Relaxed surfaces of Fe3BO5 (P2/m)

Miller indices refer to the conventional cell with roughly a = 5.4 Å, b = 3.0 Å, c = 10.7 Å, beta = 94.6°. A slab's termination, or an adsorbate's site, needn't be the most stable one. Unless it was free, the lattice is the bulk crystal's, which may come from another functional.

A (100) slab with H added as an adsorbate (B8Fe24HO40, net moment 1 μB), relaxed in r2SCAN+U with the first 22 atoms held:
73
Lattice="6.1666 0 0 0 10.6598 0 0 0 25.1198" pbc="T T F"
Fe 5.979 4.946 6.218
Fe 3.54 9.741 6.165
O 2.284 8.301 6.381
O 5.247 8.516 6.371
O 1.394 4.159 6.752
O 1.953 0.406 6.986
O 4.638 0.437 7.047
O 4.454 4.168 7.065
Fe 0.218 10.189 7.142
Fe 1.66 2.365 7.185
Fe 4.705 2.326 7.36
B 5.748 7.856 7.447
O 5.848 6.466 7.549
B 2.733 7.815 7.553
O 2.916 6.471 7.805
Fe 1.377 5.349 8.501
Fe 4.349 5.409 8.534
O 6.163 8.606 8.538
O 0.148 2.228 8.608
O 3.044 8.694 8.613
Fe 3.057 0.099 8.668
O 3.108 2.134 8.736
O 5.993 4.353 9.648
B 6.132 2.967 9.731
O 3.001 4.272 9.719
B 3.048 2.897 9.876
Fe 1.472 8.436 10.08
Fe 4.589 8.461 10.072
O 1.655 10.58 10.051
O 4.445 10.593 10.079
O 4.49 6.499 10.247
O 1.427 6.483 10.304
Fe 6.133 0.348 11.005
O 6.064 2.353 10.966
O 3.025 2.315 11.108
Fe 2.969 5.608 11.311
Fe 6.092 5.618 11.295
O 6.106 8.954 11.527
Fe 3.025 0.284 11.571
O 3.007 8.879 11.696
O 4.512 4.752 12.205
O 1.426 4.774 12.272
O 1.375 0.677 12.584
Fe 1.484 2.823 12.584
Fe 4.548 2.79 12.587
O 4.673 0.59 12.691
B 6.158 8.355 12.767
O 6.058 6.973 12.872
B 3.109 8.277 12.905
O 2.992 6.919 13.076
H 3.773 9.94 13.722
O 0.138 9.092 13.902
Fe 0.017 0.425 13.952
O 6.092 2.559 14.033
O 3.011 2.871 13.976
Fe 4.569 5.764 13.989
O 3.4 9.081 14.012
Fe 1.375 5.924 14.141
O 6.048 4.782 14.937
B 6.081 3.405 15.153
B 3.013 3.493 15.179
O 3.007 4.907 15.183
O 6.07 0.193 15.847
Fe 6.139 8.36 15.825
O 1.699 7.465 15.876
Fe 2.969 9.086 16.121
Fe 4.521 1.373 16.447
O 3.025 2.819 16.362
O 6.096 2.827 16.388
Fe 3.232 6.389 16.424
Fe 1.456 1.427 16.472
O 4.482 7.779 16.555
O 2.971 0.21 16.657

A (100) slab with H added as an adsorbate (B8Fe24HO40, net moment 1 μB), relaxed in r2SCAN+U with the first 22 atoms held:
73
Lattice="6.1666 0 0 0 10.6598 0 0 0 25.1198" pbc="T T F"
Fe 5.979 4.946 6.218
Fe 3.54 9.741 6.165
O 2.284 8.301 6.381
O 5.247 8.516 6.371
O 1.394 4.159 6.752
O 1.953 0.406 6.986
O 4.638 0.437 7.047
O 4.454 4.168 7.065
Fe 0.218 10.189 7.142
Fe 1.66 2.365 7.185
Fe 4.705 2.326 7.36
B 5.748 7.856 7.447
O 5.848 6.466 7.549
B 2.733 7.815 7.553
O 2.916 6.471 7.805
Fe 1.377 5.349 8.501
Fe 4.349 5.409 8.534
O 6.163 8.606 8.538
O 0.148 2.228 8.608
O 3.044 8.694 8.613
Fe 3.057 0.099 8.668
O 3.108 2.134 8.736
O 5.988 4.369 9.634
B 6.135 2.986 9.72
O 3.015 4.271 9.732
B 3.049 2.892 9.881
O 1.667 10.577 10.05
Fe 1.474 8.432 10.082
Fe 4.586 8.458 10.071
O 4.449 10.582 10.059
O 1.427 6.483 10.315
O 4.495 6.492 10.252
Fe 6.134 0.378 10.933
O 6.078 2.384 10.957
O 3.018 2.304 11.109
Fe 2.987 5.621 11.33
Fe 6.084 5.635 11.298
O 6.118 8.973 11.526
Fe 3.051 0.226 11.619
O 3.039 8.856 11.682
O 1.407 4.732 12.229
O 4.522 4.809 12.31
O 1.367 0.659 12.566
O 4.703 0.692 12.58
Fe 1.492 2.805 12.558
Fe 4.539 2.843 12.561
B 6.039 8.377 12.758
O 6.053 7.003 12.878
B 2.946 8.25 12.908
O 2.907 6.868 13
Fe 6.127 0.486 13.83
O 5.955 9.141 13.907
O 6.09 2.52 14.04
O 3.004 2.845 13.997
Fe 1.343 5.819 14.035
O 2.903 9.009 14.035
Fe 4.592 5.892 14.125
O 6.13 4.708 14.994
B 6.156 3.354 15.17
B 3.059 3.483 15.187
O 2.965 4.875 15.223
Fe 4.452 9.097 15.417
Fe 1.55 9.421 15.364
O 0.076 0.115 15.849
O 4.589 7.237 15.837
O 1.244 7.384 15.881
H 0.322 7.157 16.128
O 3.119 10.633 16.215
Fe 2.933 6.513 16.315
Fe 4.633 1.334 16.384
Fe 1.671 1.43 16.403
O 0.071 2.714 16.392
O 3.189 2.76 16.37

A (100) slab with H added as an adsorbate (B8Fe24HO40, net moment 1 μB), relaxed in r2SCAN+U with the first 22 atoms held:
73
Lattice="6.1666 0 0 0 10.6598 0 0 0 25.1198" pbc="T T F"
Fe 5.979 4.946 6.218
Fe 3.54 9.741 6.165
O 2.284 8.301 6.381
O 5.247 8.516 6.371
O 1.394 4.159 6.752
O 1.953 0.406 6.986
O 4.638 0.437 7.047
O 4.454 4.168 7.065
Fe 0.218 10.189 7.142
Fe 1.66 2.365 7.185
Fe 4.705 2.326 7.36
B 5.748 7.856 7.447
O 5.848 6.466 7.549
B 2.733 7.815 7.553
O 2.916 6.471 7.805
Fe 1.377 5.349 8.501
Fe 4.349 5.409 8.534
O 6.163 8.606 8.538
O 0.148 2.228 8.608
O 3.044 8.694 8.613
Fe 3.057 0.099 8.668
O 3.108 2.134 8.736
O 5.979 4.368 9.631
B 6.15 2.988 9.72
O 3.018 4.274 9.721
B 3.051 2.896 9.878
Fe 1.472 8.446 10.093
Fe 4.579 8.464 10.079
O 1.669 10.565 10.053
O 4.449 10.577 10.061
O 1.43 6.496 10.304
O 4.497 6.496 10.254
Fe 6.132 0.37 10.95
O 6.127 2.39 10.963
O 3.022 2.312 11.106
Fe 2.991 5.614 11.316
Fe 6.08 5.646 11.28
O 6.104 8.97 11.543
Fe 3.057 0.227 11.623
O 3.058 8.874 11.758
O 1.403 4.706 12.159
O 4.527 4.803 12.32
O 1.368 0.611 12.555
O 4.716 0.716 12.568
Fe 1.466 2.752 12.563
Fe 4.528 2.839 12.569
B 5.978 8.368 12.766
O 6.067 6.996 12.883
O 2.892 6.85 12.998
B 2.856 8.237 12.953
Fe 6.145 0.507 13.839
Fe 1.447 5.696 13.947
O 5.791 9.128 13.917
O 6.074 2.573 14.034
O 2.925 2.765 13.978
Fe 4.655 5.883 14.126
O 2.632 8.937 14.106
O 0.088 4.748 15.003
B 3.204 3.427 15.14
B 0.184 3.383 15.159
O 3.029 4.818 15.154
Fe 1.145 8.89 15.362
Fe 4.216 9.03 15.498
O 0.525 0.16 15.7
O 4.494 7.162 15.795
Fe 2.16 1.244 16.184
O 3.725 0.024 16.324
O 0.528 2.736 16.314
O 3.611 2.749 16.256
Fe 5.142 1.376 16.427
Fe 2.907 6.342 16.371
H 0.364 6.853 16.568
O 1.221 7.312 16.564

A (100) slab with H added as an adsorbate (B8Fe24HO40, net moment 1 μB), relaxed in r2SCAN+U with the first 22 atoms held:
73
Lattice="6.1666 0 0 0 10.6598 0 0 0 25.1198" pbc="T T F"
Fe 5.979 4.946 6.218
Fe 3.54 9.741 6.165
O 2.284 8.301 6.381
O 5.247 8.516 6.371
O 1.394 4.159 6.752
O 1.953 0.406 6.986
O 4.638 0.437 7.047
O 4.454 4.168 7.065
Fe 0.218 10.189 7.142
Fe 1.66 2.365 7.185
Fe 4.705 2.326 7.36
B 5.748 7.856 7.447
O 5.848 6.466 7.549
B 2.733 7.815 7.553
O 2.916 6.471 7.805
Fe 1.377 5.349 8.501
Fe 4.349 5.409 8.534
O 6.163 8.606 8.538
O 0.148 2.228 8.608
O 3.044 8.694 8.613
Fe 3.057 0.099 8.668
O 3.108 2.134 8.736
O 5.985 4.377 9.617
B 6.122 2.996 9.705
O 2.989 4.284 9.714
B 3.06 2.911 9.864
O 1.663 10.574 10.034
O 4.471 10.563 10.023
Fe 1.473 8.425 10.069
Fe 4.603 8.456 10.055
O 1.411 6.454 10.347
O 4.484 6.47 10.279
Fe 6.13 0.347 10.974
O 6.034 2.413 10.955
O 3.08 2.343 11.108
Fe 2.962 5.612 11.344
Fe 6.058 5.622 11.304
Fe 3.047 0.155 11.632
O 3.014 8.787 11.567
O 6.11 8.918 11.553
O 4.505 4.67 12.247
O 1.407 4.737 12.34
O 1.391 0.685 12.513
O 4.723 0.735 12.478
Fe 1.469 2.747 12.526
Fe 4.549 2.74 12.509
B 0.096 8.295 12.768
B 3.244 8.256 12.811
O 5.998 6.933 12.886
O 3.032 6.879 13.012
O 3.644 9.073 13.81
Fe 6.146 0.273 13.873
O 5.999 2.615 13.891
O 3.125 2.736 13.858
O 0.522 8.969 13.887
Fe 1.201 5.779 14.106
Fe 4.424 5.823 14.123
O 5.781 4.699 15.04
B 2.835 3.245 15.091
B 5.827 3.334 15.08
O 2.746 4.615 15.238
Fe 2.457 8.648 15.245
Fe 5.721 8.33 15.627
O 1.233 7.179 15.798
O 5.712 10.524 15.863
O 2.642 2.364 16.142
O 4.146 7.35 16.053
Fe 4.218 1.084 16.201
O 5.707 2.575 16.231
Fe 1.027 1.144 16.306
Fe 2.771 6.157 16.427
O 2.576 10.378 16.561
H 2.66 9.994 17.44

A (100) slab with H added as an adsorbate (B8Fe24HO40, net moment 1 μB), relaxed in r2SCAN+U with the first 22 atoms held:
73
Lattice="6.1666 0 0 0 10.6598 0 0 0 25.1198" pbc="T T F"
Fe 5.979 4.946 6.218
Fe 3.54 9.741 6.165
O 2.284 8.301 6.381
O 5.247 8.516 6.371
O 1.394 4.159 6.752
O 1.953 0.406 6.986
O 4.638 0.437 7.047
O 4.454 4.168 7.065
Fe 0.218 10.189 7.142
Fe 1.66 2.365 7.185
Fe 4.705 2.326 7.36
B 5.748 7.856 7.447
O 5.848 6.466 7.549
B 2.733 7.815 7.553
O 2.916 6.471 7.805
Fe 1.377 5.349 8.501
Fe 4.349 5.409 8.534
O 6.163 8.606 8.538
O 0.148 2.228 8.608
O 3.044 8.694 8.613
Fe 3.057 0.099 8.668
O 3.108 2.134 8.736
O 5.978 4.366 9.633
B 6.133 2.984 9.72
O 3.007 4.274 9.726
B 3.046 2.895 9.878
Fe 1.478 8.435 10.08
Fe 4.586 8.463 10.071
O 1.667 10.575 10.056
O 4.45 10.577 10.059
O 1.417 6.482 10.314
O 4.486 6.497 10.254
Fe 6.135 0.376 10.948
O 6.077 2.382 10.956
O 3.021 2.308 11.106
Fe 2.971 5.627 11.328
Fe 6.071 5.625 11.293
O 6.112 8.962 11.525
Fe 3.031 0.227 11.621
O 3.022 8.863 11.706
O 1.407 4.72 12.229
O 4.506 4.808 12.288
Fe 4.552 2.843 12.539
O 1.359 0.665 12.585
O 4.702 0.675 12.562
Fe 1.513 2.786 12.578
B -0.001 8.356 12.747
O 6.057 6.988 12.874
B 3.047 8.257 12.933
O 2.903 6.881 13.027
Fe 6.062 0.498 13.857
O 0.146 9.112 13.9
O 6.131 2.525 14.028
O 3.081 2.826 14.012
Fe 1.279 5.787 14.031
Fe 4.52 5.856 14.121
O 3.2 9.016 14.064
O 6.022 4.704 14.975
B 5.875 3.354 15.137
B 2.78 3.478 15.164
O 2.853 4.876 15.189
Fe 1.723 9.308 15.327
Fe 4.783 8.928 15.402
O 5.446 0.122 15.716
O 4.617 7.115 15.874
O 1.253 7.371 15.974
Fe 3.882 1.313 16.229
H 0.341 7.095 16.202
O 5.522 2.719 16.306
O 2.424 2.771 16.292
Fe 2.93 6.47 16.345
O 2.33 0.058 16.446
Fe 0.905 1.398 16.445

A (100) slab with H added as an adsorbate (B8Fe24HO40, net moment 1 μB), relaxed in r2SCAN+U with the first 22 atoms held:
73
Lattice="6.1666 0 0 0 10.6598 0 0 0 25.1198" pbc="T T F"
Fe 5.979 4.946 6.218
Fe 3.54 9.741 6.165
O 2.284 8.301 6.381
O 5.247 8.516 6.371
O 1.394 4.159 6.752
O 1.953 0.406 6.986
O 4.638 0.437 7.047
O 4.454 4.168 7.065
Fe 0.218 10.189 7.142
Fe 1.66 2.365 7.185
Fe 4.705 2.326 7.36
B 5.748 7.856 7.447
O 5.848 6.466 7.549
B 2.733 7.815 7.553
O 2.916 6.471 7.805
Fe 1.377 5.349 8.501
Fe 4.349 5.409 8.534
O 6.163 8.606 8.538
O 0.148 2.228 8.608
O 3.044 8.694 8.613
Fe 3.057 0.099 8.668
O 3.108 2.134 8.736
O 5.988 4.37 9.631
B 6.135 2.986 9.719
O 3.003 4.275 9.72
B 3.041 2.897 9.877
Fe 1.475 8.434 10.085
Fe 4.585 8.465 10.077
O 1.664 10.575 10.055
O 4.444 10.578 10.057
O 4.491 6.499 10.25
O 1.419 6.482 10.326
Fe 6.128 0.382 10.941
O 6.075 2.386 10.955
O 3.009 2.314 11.107
Fe 2.981 5.618 11.323
Fe 6.072 5.626 11.296
O 6.106 8.982 11.532
Fe 3.016 0.225 11.617
O 3.009 8.869 11.722
O 1.421 4.726 12.256
O 4.512 4.776 12.251
Fe 4.54 2.838 12.543
O 1.355 0.681 12.585
O 4.684 0.683 12.555
Fe 1.518 2.787 12.586
B 6.165 8.381 12.759
O 6.036 7.009 12.875
B 3.07 8.253 12.945
O 2.954 6.867 13.014
Fe 6.048 0.517 13.84
O 0.156 9.135 13.911
O 6.121 2.569 14.003
Fe 1.269 5.807 14.032
O 3.108 2.688 14.141
Fe 4.511 5.892 14.104
O 3.237 8.967 14.091
O 5.934 4.751 14.932
B 5.775 3.397 15.095
O 2.854 4.865 15.105
B 2.674 3.485 15.184
Fe 4.813 8.953 15.431
Fe 1.739 9.179 15.413
O 5.341 0.18 15.649
Fe 3.658 1.356 15.868
O 1.335 7.219 15.88
O 4.668 7.174 16.005
O 5.312 2.777 16.223
H 0.43 7.041 16.215
O 2.124 0.15 16.278
O 2.126 2.891 16.276
Fe 0.696 1.463 16.436
Fe 3.054 6.343 16.374

A (100) slab with H added as an adsorbate (B8Fe24HO40, net moment 1 μB), relaxed in r2SCAN+U with the first 22 atoms held:
73
Lattice="6.1666 0 0 0 10.6598 0 0 0 25.1198" pbc="T T F"
Fe 5.979 4.946 6.218
Fe 3.54 9.741 6.165
O 2.284 8.301 6.381
O 5.247 8.516 6.371
O 1.394 4.159 6.752
O 1.953 0.406 6.986
O 4.638 0.437 7.047
O 4.454 4.168 7.065
Fe 0.218 10.189 7.142
Fe 1.66 2.365 7.185
Fe 4.705 2.326 7.36
B 5.748 7.856 7.447
O 5.848 6.466 7.549
B 2.733 7.815 7.553
O 2.916 6.471 7.805
Fe 1.377 5.349 8.501
Fe 4.349 5.409 8.534
O 6.163 8.606 8.538
O 0.148 2.228 8.608
O 3.044 8.694 8.613
Fe 3.057 0.099 8.668
O 3.108 2.134 8.736
O 6.003 4.355 9.643
B 6.148 2.978 9.722
O 3.015 4.279 9.671
B 3.045 2.921 9.86
Fe 1.477 8.421 10.087
Fe 4.593 8.477 10.073
O 1.67 10.572 10.073
O 4.448 10.582 10.074
O 4.591 6.523 10.196
O 1.372 6.486 10.337
Fe 6.136 0.382 10.946
O 6.096 2.383 10.964
O 3.016 2.344 11.105
Fe 6.028 5.663 11.233
Fe 2.969 5.663 11.306
Fe 3.033 0.239 11.62
O 6.114 8.972 11.555
O 3.018 8.881 11.751
O 4.548 4.849 12.34
O 1.336 4.732 12.406
Fe 4.545 2.892 12.532
O 1.371 0.699 12.601
O 4.696 0.72 12.566
Fe 1.521 2.797 12.556
B 0.015 8.396 12.783
O 6.114 7.019 12.944
B 3.022 8.316 12.997
O 2.836 6.958 13.163
Fe 6.058 0.557 13.851
Fe 1.286 5.808 13.945
O 0.13 9.169 13.925
O 6.146 2.595 14.01
Fe 4.511 5.902 14.068
O 3.198 9.124 14.1
O 3.137 2.746 14.164
O 6.068 4.789 14.945
B 5.86 3.434 15.098
O 2.77 4.937 15.07
B 2.697 3.533 15.197
Fe 1.707 9.354 15.34
Fe 4.771 8.997 15.424
O 5.392 0.204 15.693
O 1.232 7.315 15.818
Fe 3.743 1.423 15.943
O 4.603 7.155 15.855
H 0.322 7.071 16.092
O 5.406 2.831 16.241
O 2.231 2.942 16.329
Fe 2.928 6.504 16.323
O 2.221 0.186 16.381
Fe 0.778 1.505 16.469

A (100) slab with H added as an adsorbate (B8Fe24HO40, net moment 1 μB), relaxed in r2SCAN+U with the first 22 atoms held:
73
Lattice="6.1666 0 0 0 10.6598 0 0 0 25.1198" pbc="T T F"
Fe 5.979 4.946 6.218
Fe 3.54 9.741 6.165
O 2.284 8.301 6.381
O 5.247 8.516 6.371
O 1.394 4.159 6.752
O 1.953 0.406 6.986
O 4.638 0.437 7.047
O 4.454 4.168 7.065
Fe 0.218 10.189 7.142
Fe 1.66 2.365 7.185
Fe 4.705 2.326 7.36
B 5.748 7.856 7.447
O 5.848 6.466 7.549
B 2.733 7.815 7.553
O 2.916 6.471 7.805
Fe 1.377 5.349 8.501
Fe 4.349 5.409 8.534
O 6.163 8.606 8.538
O 0.148 2.228 8.608
O 3.044 8.694 8.613
Fe 3.057 0.099 8.668
O 3.108 2.134 8.736
O 5.992 4.372 9.626
B 6.141 2.988 9.718
O 2.983 4.274 9.719
B 3.034 2.896 9.878
Fe 1.482 8.44 10.09
Fe 4.586 8.469 10.079
O 1.671 10.572 10.056
O 4.447 10.581 10.06
O 4.484 6.501 10.248
O 1.411 6.482 10.325
Fe 6.137 0.384 10.944
O 6.094 2.391 10.955
O 3.002 2.315 11.108
Fe 2.952 5.621 11.313
Fe 6.065 5.631 11.291
O 6.113 8.98 11.517
Fe 3.028 0.226 11.624
O 3.017 8.884 11.756
O 4.506 4.722 12.178
O 1.392 4.773 12.334
Fe 4.544 2.797 12.546
O 1.37 0.7 12.578
O 4.712 0.677 12.559
Fe 1.511 2.817 12.594
B 0.006 8.377 12.745
O 6.001 7.012 12.866
O 3.012 6.846 12.977
B 3.148 8.231 12.958
Fe 6.091 0.515 13.85
O 0.212 9.128 13.889
O 6.117 2.584 14.018
Fe 4.452 5.746 13.97
O 3.1 2.659 14.141
Fe 1.234 5.906 14.129
O 3.386 8.884 14.125
O 5.817 4.752 14.975
B 5.742 3.387 15.121
O 2.862 4.826 15.098
B 2.676 3.45 15.191
Fe 4.918 8.946 15.442
Fe 1.767 9.035 15.436
O 5.384 0.16 15.655
O 1.38 7.166 15.786
Fe 3.689 1.325 15.859
O 2.163 0.095 16.158
O 5.317 2.728 16.242
O 2.143 2.863 16.293
Fe 0.741 1.413 16.395
Fe 2.963 6.318 16.35
O 4.671 7.243 16.413
H 5.534 6.797 16.484

A (100) slab with H added as an adsorbate (B8Fe24HO40, net moment 1 μB), relaxed in r2SCAN+U with the first 22 atoms held:
73
Lattice="6.1666 0 0 0 10.6598 0 0 0 25.1198" pbc="T T F"
Fe 5.979 4.946 6.218
Fe 3.54 9.741 6.165
O 2.284 8.301 6.381
O 5.247 8.516 6.371
O 1.394 4.159 6.752
O 1.953 0.406 6.986
O 4.638 0.437 7.047
O 4.454 4.168 7.065
Fe 0.218 10.189 7.142
Fe 1.66 2.365 7.185
Fe 4.705 2.326 7.36
B 5.748 7.856 7.447
O 5.848 6.466 7.549
B 2.733 7.815 7.553
O 2.916 6.471 7.805
Fe 1.377 5.349 8.501
Fe 4.349 5.409 8.534
O 6.163 8.606 8.538
O 0.148 2.228 8.608
O 3.044 8.694 8.613
Fe 3.057 0.099 8.668
O 3.108 2.134 8.736
O 5.98 4.373 9.626
B 6.139 2.991 9.717
O 2.976 4.275 9.723
B 3.037 2.896 9.879
Fe 1.492 8.437 10.083
Fe 4.586 8.467 10.076
O 1.686 10.565 10.063
O 4.449 10.585 10.06
O 4.464 6.502 10.248
O 1.405 6.482 10.326
Fe 6.147 0.387 10.944
O 6.102 2.393 10.954
O 3.016 2.315 11.109
Fe 2.937 5.622 11.325
Fe 6.039 5.64 11.293
O 6.123 8.984 11.472
Fe 3.044 0.229 11.626
O 3.056 8.886 11.818
O 4.493 4.739 12.202
O 1.358 4.781 12.339
Fe 4.561 2.793 12.541
O 1.385 0.705 12.579
O 4.729 0.671 12.565
Fe 1.51 2.821 12.592
B 0.052 8.375 12.692
O 5.988 7.025 12.829
O 2.994 6.833 13.013
B 3.216 8.202 12.996
O 0.34 9.127 13.814
Fe 6.102 0.46 13.858
O 3.091 2.856 14.022
O 6.13 2.526 14.056
Fe 4.303 5.632 14.057
Fe 1.086 5.867 14.107
O 3.548 8.825 14.179
O 5.722 4.664 15.039
B 5.753 3.293 15.17
B 2.702 3.441 15.19
O 2.671 4.848 15.241
Fe 1.991 9.131 15.328
Fe 5.291 8.61 15.453
O 1.038 7.344 15.674
O 5.507 10.65 15.693
Fe 3.885 1.182 16.19
O 5.459 2.599 16.32
O 2.374 2.666 16.273
Fe 2.601 6.532 16.317
Fe 0.881 1.275 16.387
O 4.467 7.043 16.407
O 2.34 10.626 16.424
H 5.132 6.373 16.62

A (100) slab with H added as an adsorbate (B8Fe24HO40, net moment 1 μB), relaxed in r2SCAN+U with the first 22 atoms held:
73
Lattice="6.1666 0 0 0 10.6598 0 0 0 25.1198" pbc="T T F"
Fe 5.979 4.946 6.218
Fe 3.54 9.741 6.165
O 2.284 8.301 6.381
O 5.247 8.516 6.371
O 1.394 4.159 6.752
O 1.953 0.406 6.986
O 4.638 0.437 7.047
O 4.454 4.168 7.065
Fe 0.218 10.189 7.142
Fe 1.66 2.365 7.185
Fe 4.705 2.326 7.36
B 5.748 7.856 7.447
O 5.848 6.466 7.549
B 2.733 7.815 7.553
O 2.916 6.471 7.805
Fe 1.377 5.349 8.501
Fe 4.349 5.409 8.534
O 6.163 8.606 8.538
O 0.148 2.228 8.608
O 3.044 8.694 8.613
Fe 3.057 0.099 8.668
O 3.108 2.134 8.736
O 6.013 4.367 9.632
B 6.148 2.99 9.715
O 2.995 4.282 9.66
B 3.029 2.924 9.855
Fe 1.473 8.44 10.101
Fe 4.593 8.483 10.082
O 1.668 10.572 10.079
O 4.438 10.589 10.088
O 4.582 6.536 10.19
O 1.357 6.509 10.339
Fe 6.134 0.4 10.947
O 6.093 2.399 10.959
O 2.978 2.352 11.101
Fe 6.029 5.673 11.242
Fe 2.935 5.666 11.283
Fe 3.017 0.256 11.629
O 6.105 9.015 11.571
O 3.005 8.914 11.823
O 4.531 4.789 12.217
Fe 1.491 2.883 12.547
Fe 4.519 2.864 12.517
O 1.292 4.823 12.496
O 4.69 0.747 12.581
O 1.361 0.755 12.6
B 0.005 8.453 12.807
O 6.048 7.076 12.968
B 3.103 8.3 13.044
O 2.901 6.922 13.134
Fe 6.071 0.618 13.851
Fe 4.402 5.787 13.945
O 0.176 9.23 13.942
O 6.116 2.685 14.022
Fe 1.217 5.962 14.058
O 3.096 2.741 14.163
O 3.366 8.996 14.188
O 5.869 4.886 14.963
B 5.759 3.498 15.107
O 2.76 4.927 15.065
B 2.642 3.529 15.189
Fe 1.727 9.157 15.44
Fe 4.884 9.07 15.488
O 5.375 0.282 15.691
O 1.376 7.232 15.673
Fe 3.675 1.425 15.864
O 2.142 0.201 16.191
O 5.314 2.883 16.239
O 2.137 2.971 16.316
Fe 2.951 6.435 16.335
Fe 0.72 1.527 16.418
H 5.489 6.872 16.504
O 4.644 7.355 16.48

A (100) slab with H added as an adsorbate (B8Fe24HO40, net moment 3 μB), relaxed in r2SCAN+U with the first 22 atoms held:
73
Lattice="6.1666 0 0 0 10.6598 0 0 0 25.1198" pbc="T T F"
Fe 5.979 4.946 6.218
Fe 3.54 9.741 6.165
O 2.284 8.301 6.381
O 5.247 8.516 6.371
O 1.394 4.159 6.752
O 1.953 0.406 6.986
O 4.638 0.437 7.047
O 4.454 4.168 7.065
Fe 0.218 10.189 7.142
Fe 1.66 2.365 7.185
Fe 4.705 2.326 7.36
B 5.748 7.856 7.447
O 5.848 6.466 7.549
B 2.733 7.815 7.553
O 2.916 6.471 7.805
Fe 1.377 5.349 8.501
Fe 4.349 5.409 8.534
O 6.163 8.606 8.538
O 0.148 2.228 8.608
O 3.044 8.694 8.613
Fe 3.057 0.099 8.668
O 3.108 2.134 8.736
O 5.992 4.368 9.631
B 6.142 2.985 9.72
O 2.996 4.275 9.727
B 3.037 2.897 9.879
O 1.664 10.578 10.049
O 4.451 10.585 10.049
Fe 1.478 8.423 10.076
Fe 4.589 8.463 10.063
O 4.496 6.493 10.249
O 1.423 6.469 10.334
Fe 6.134 0.384 10.939
O 6.095 2.389 10.959
O 3.007 2.314 11.11
Fe 2.989 5.627 11.339
Fe 6.071 5.612 11.297
O 6.11 8.966 11.505
Fe 3.025 0.228 11.609
O 3.023 8.867 11.677
O 4.512 4.761 12.247
O 1.414 4.753 12.322
O 4.696 0.682 12.548
O 1.364 0.672 12.585
Fe 1.528 2.79 12.609
Fe 4.544 2.825 12.552
B 6.146 8.359 12.729
O 6.031 6.992 12.854
B 3.084 8.263 12.904
O 2.998 6.886 12.997
Fe 6.061 0.507 13.846
O 0.11 9.118 13.877
O 6.128 2.55 14.007
Fe 1.275 5.845 14.018
O 3.214 9.026 14.032
Fe 4.52 5.859 14.112
O 3.112 2.688 14.158
O 5.919 4.724 14.954
B 5.788 3.376 15.105
O 2.818 4.87 15.096
B 2.676 3.488 15.198
Fe 1.704 9.294 15.249
Fe 4.764 8.969 15.425
O 5.404 0.149 15.672
O 1.228 7.222 15.705
Fe 3.729 1.383 15.928
O 4.603 7.178 15.937
H 0.324 7.046 16.049
O 5.349 2.734 16.237
O 2.227 0.115 16.301
O 2.165 2.888 16.308
Fe 2.944 6.433 16.289
Fe 0.769 1.432 16.433

A (100) slab with H added as an adsorbate (B8Fe24HO40, net moment 1 μB), relaxed in r2SCAN+U with the first 22 atoms held:
73
Lattice="6.1666 0 0 0 10.6598 0 0 0 25.1198" pbc="T T F"
Fe 5.979 4.946 6.218
Fe 3.54 9.741 6.165
O 2.284 8.301 6.381
O 5.247 8.516 6.371
O 1.394 4.159 6.752
O 1.953 0.406 6.986
O 4.638 0.437 7.047
O 4.454 4.168 7.065
Fe 0.218 10.189 7.142
Fe 1.66 2.365 7.185
Fe 4.705 2.326 7.36
B 5.748 7.856 7.447
O 5.848 6.466 7.549
B 2.733 7.815 7.553
O 2.916 6.471 7.805
Fe 1.377 5.349 8.501
Fe 4.349 5.409 8.534
O 6.163 8.606 8.538
O 0.148 2.228 8.608
O 3.044 8.694 8.613
Fe 3.057 0.099 8.668
O 3.108 2.134 8.736
O 5.983 4.366 9.632
B 6.138 2.983 9.721
O 3.004 4.273 9.724
B 3.044 2.895 9.879
Fe 1.478 8.427 10.077
Fe 4.587 8.459 10.067
O 1.667 10.578 10.054
O 4.45 10.582 10.055
O 1.418 6.475 10.323
O 4.489 6.493 10.251
Fe 6.136 0.383 10.944
O 6.088 2.385 10.958
O 3.02 2.311 11.109
Fe 2.979 5.617 11.326
Fe 6.071 5.612 11.296
O 6.109 8.97 11.51
Fe 3.032 0.225 11.614
O 3.02 8.862 11.692
O 1.421 4.718 12.253
O 4.503 4.777 12.267
O 1.371 0.676 12.59
O 4.699 0.686 12.559
Fe 1.535 2.785 12.6
Fe 4.546 2.835 12.557
B 6.147 8.364 12.733
O 6.031 6.994 12.855
B 3.057 8.262 12.921
O 2.935 6.882 13.018
Fe 6.068 0.511 13.855
O 0.117 9.118 13.884
O 6.138 2.564 14.01
Fe 1.25 5.824 14.028
O 3.199 9.024 14.047
Fe 4.497 5.88 14.122
O 3.122 2.728 14.174
O 5.956 4.748 14.945
B 5.811 3.393 15.105
O 2.823 4.904 15.138
B 2.688 3.519 15.221
Fe 1.698 9.324 15.286
Fe 4.762 8.977 15.42
O 5.415 0.162 15.679
Fe 3.745 1.409 15.937
O 4.606 7.177 15.925
O 1.243 7.36 15.9
O 5.371 2.764 16.24
H 0.33 7.128 16.17
O 2.248 0.149 16.317
O 2.18 2.91 16.328
Fe 2.933 6.479 16.33
Fe 0.784 1.454 16.447
